Relaxed point defects in Ag2ZnC2O6 (R-3)

Each is one defect in a periodic cell, named by the atoms that it adds and removes. Nearby atoms may have rearranged, and its site needn't be the most stable one. Unless it was free, the lattice is the bulk crystal's, which may come from another functional.

One O vacancy (Ag22C22O65Zn11), relaxed in r2SCAN:
120
Lattice="-9.9086 2.8604 -5.7368 2.4771 -10.0113 -5.7368 -4.9543 8.5811 17.2103" pbc="T T T"
O -6.167 -4.519 -7.02
C -7.429 -4.262 -6.999
O -7.842 -3.039 -7.023
Zn -4.963 -5.733 -5.765
Zn -7.445 -1.4 -5.768
C -4.973 -2.86 -4.558
O -9.063 -1.869 -4.572
O -1.661 -6.233 -4.524
O -4.547 -4.075 -4.537
O -6.234 -2.616 -4.53
O -4.128 -1.883 -4.538
O -7.057 0.194 -4.458
C -7.442 1.422 -4.469
O -8.706 1.696 -4.452
Ag -2.48 -4.325 -3.369
Ag -9.926 -0.029 -3.313
Ag -4.97 -0.01 -3.33
Ag -0.001 -5.7 -2.469
Ag -2.516 -1.438 -2.477
Ag -7.454 -1.47 -2.397
Ag -9.929 2.834 -2.32
O -3.683 -3.151 -1.261
O -10.292 -1.721 -1.259
O -5.374 -1.697 -1.26
O -8.308 0.437 -1.25
O -7.837 2.62 -1.264
O -10.758 4.785 -1.29
O -5.79 -3.89 -1.248
O -0.768 -3.856 -1.207
C -4.951 -2.911 -1.23
C -0.038 -2.807 -1.172
O -3.335 0.421 -1.204
O -6.186 1.125 -1.247
C -7.447 1.393 -1.227
O -0.599 -1.648 -1.085
Zn -2.476 -4.315 -0.018
Zn -4.994 -0.051 -0.007
Zn -9.921 -0.046 0.039
Zn -0.187 -0.052 0.12
O -9.467 1.648 1.147
C -9.892 2.853 1.129
O -11.159 3.098 1.148
C 0.013 -5.715 1.162
O -1.253 -5.478 1.208
O -7.034 -2.713 1.201
C -7.46 -1.494 1.177
O -8.718 -1.253 1.198
O -3.801 -1.248 1.232
O -6.616 -0.519 1.206
O -4.578 1.592 1.228
C -4.992 2.812 1.199
O -6.254 3.063 1.226
O -9.059 3.839 1.176
O -2.106 -2.697 1.267
C -2.542 -1.489 1.266
O -1.705 -0.509 1.373
Ag -5.003 -2.922 2.407
Ag -7.502 1.333 2.428
Ag -2.521 1.452 2.418
Ag -9.904 5.681 2.382
Ag -7.377 4.281 3.24
Ag -2.472 -4.319 3.35
Ag -4.979 -0.028 3.308
Ag -10.404 0.718 4.186
C -9.735 2.702 4.422
O -10.329 3.825 4.414
O -11.121 6.784 4.428
O -3.379 -2.417 4.472
O -1.252 -1.75 4.486
O -6.24 -1.649 4.478
C -2.507 -1.464 4.51
C -7.505 -1.393 4.526
O -7.93 -0.18 4.547
O -2.897 -0.239 4.494
O -5.721 1.857 4.546
O -3.631 2.62 4.487
C -4.902 2.843 4.529
O -5.336 4.055 4.485
C -12.383 7.065 4.476
O -8.463 2.665 4.555
Zn -2.46 1.428 5.711
Zn -9.896 5.638 5.689
Zn -7.349 1.399 5.767
O -1.668 -3.356 6.922
O -11.992 3.017 6.908
O -2.036 3.085 6.929
C -12.405 4.242 6.87
C -7.434 4.251 6.946
O -8.701 4.492 6.947
O -11.551 5.202 6.863
O -6.592 5.222 6.947
O -4.508 -1.251 6.965
C -4.922 -0.03 6.951
O -6.186 0.214 6.98
O -9.051 0.941 7.032
O -4.075 0.938 6.981
O -7.014 3.033 7.022
Ag -2.43 -1.436 8.084
Ag -9.949 2.861 8.123
Ag -4.926 2.854 8.123
Ag -12.408 7.138 8.113
Ag -2.456 1.33 9.045
Ag -9.94 5.765 9.039
Ag -7.463 1.411 9.084
O -5.402 1.185 10.216
O -3.339 3.249 10.182
O -8.299 3.31 10.24
O -6.192 4.036 10.236
O -7.876 5.5 10.221
O -10.821 7.64 10.227
O -13.612 8.56 10.198
O -3.71 -0.263 10.305
C -4.98 -0.029 10.286
C -7.456 4.283 10.257
Zn -4.98 2.829 11.44
Zn -7.468 7.148 11.443
O -3.757 1.637 12.656
O -4.572 4.466 12.674
C -4.986 5.691 12.653
O -6.252 5.939 12.7
